Relaxed structures: Fm-3m SrF2(111) on R-3m KPrS2(0001)

2 cells of SrF2(111) on 2 of KPrS2(0001), with [10-1] along [1-210]; the film is strained by +3.0% and +3.0% in the plane and −2.5% along its normal. The learned potential PET-MAD placed the film on the substrate, for up to three pairs of terminations. DFT then relaxed up to 6 Å on each side of the interface, with the rest of the substrate held and the rest of the film rigid, and the same atoms of each slab alone.

The interface (24 F, 6 K, 6 Pr, 12 S and 12 Sr atoms), relaxed in r2SCAN+rVV10:
60
Lattice="4.2073 0 0 0 7.2872 0 0 0 53.76" pbc="T T F"
K 2.101 3.674 6.738
S 4.205 2.463 8.502
S 2.102 6.048 8.568
Pr 2.1 1.196 10.061
Pr 4.202 4.875 10.144
S 4.205 0.03 11.673
S 2.102 3.614 11.678
K 0 2.429 13.744
K 2.104 6.073 13.744
S 2.104 1.214 15.847
S 0 4.858 15.847
Pr 0 0 17.394
Pr 2.104 3.644 17.394
S 0 2.429 18.941
S 2.104 6.073 18.941
K 2.104 1.214 21.043
K 0 4.858 21.043
S 0 7.284 23.139
S 2.104 3.641 23.165
Pr 0 2.398 24.698
Pr 2.104 6.099 24.709
S 0 4.876 26.228
S 2.104 1.191 26.28
K 2.104 3.66 27.903
F 0.001 2.486 29.275
F 2.105 5.923 29.431
Sr 2.105 1.061 29.875
Sr 0.001 4.862 30.116
F 2.105 3.548 30.771
F 0.001 7.264 30.761
F 2.105 1.134 32.402
F 0.001 4.804 32.502
Sr 2.105 3.554 33.226
Sr 0.001 7.245 33.226
F 0.001 2.364 34.001
F 2.105 6.007 34.001
F 2.105 3.575 35.694
F 0.002 7.219 35.694
Sr 0.001 2.362 36.473
Sr 2.105 6.005 36.473
F 2.105 1.149 37.251
F 0.001 4.793 37.251
F 0.002 2.361 38.944
F 2.105 6.004 38.944
Sr 2.105 1.147 39.723
Sr 0.001 4.791 39.723
F 2.105 3.578 40.501
F 0.001 7.222 40.501
F 2.105 1.146 42.195
F 0.002 4.79 42.195
Sr 2.099 3.577 42.974
Sr 4.203 7.22 42.974
F 0.001 2.363 43.758
F 2.105 6.007 43.758
F 2.107 3.578 45.422
F 0.003 7.221 45.422
Sr 0.002 2.366 46.203
Sr 2.105 6.009 46.203
F 2.108 1.151 46.95
F 0.004 4.794 46.95

The strained slab of Fm-3m SrF2(111) alone (24 F and 12 Sr atoms), relaxed in r2SCAN+rVV10:
36
Lattice="4.2073 0 0 0 7.2872 0 0 0 30.72" pbc="T T F"
F 0.004 2.355 6.507
F 2.108 6 6.509
Sr 2.108 1.143 7.256
Sr 0.002 4.786 7.256
F 2.107 3.571 8.038
F 0.003 7.216 8.039
F 2.105 1.143 9.701
F 0.001 4.787 9.701
Sr 2.103 3.573 10.487
Sr 4.206 7.217 10.485
F 0.002 2.36 11.264
F 2.105 6.004 11.264
F 2.106 3.572 12.957
F 0.002 7.215 12.957
Sr 0.002 2.358 13.736
Sr 2.105 6.002 13.736
F 2.105 1.146 14.515
F 0.002 4.789 14.515
F 0.002 2.357 16.208
F 2.106 6.001 16.208
Sr 2.105 1.144 16.986
Sr 0.002 4.787 16.986
F 2.105 3.575 17.765
F 0.002 7.218 17.765
F 2.106 1.143 19.458
F 0.002 4.786 19.458
Sr 2.099 3.573 20.237
Sr 4.203 7.217 20.237
F 0.002 2.36 21.021
F 2.105 6.003 21.021
F 2.107 3.574 22.686
F 0.004 7.218 22.686
Sr 0.002 2.362 23.467
Sr 2.106 6.006 23.467
F 2.108 1.147 24.213
F 0.005 4.791 24.213
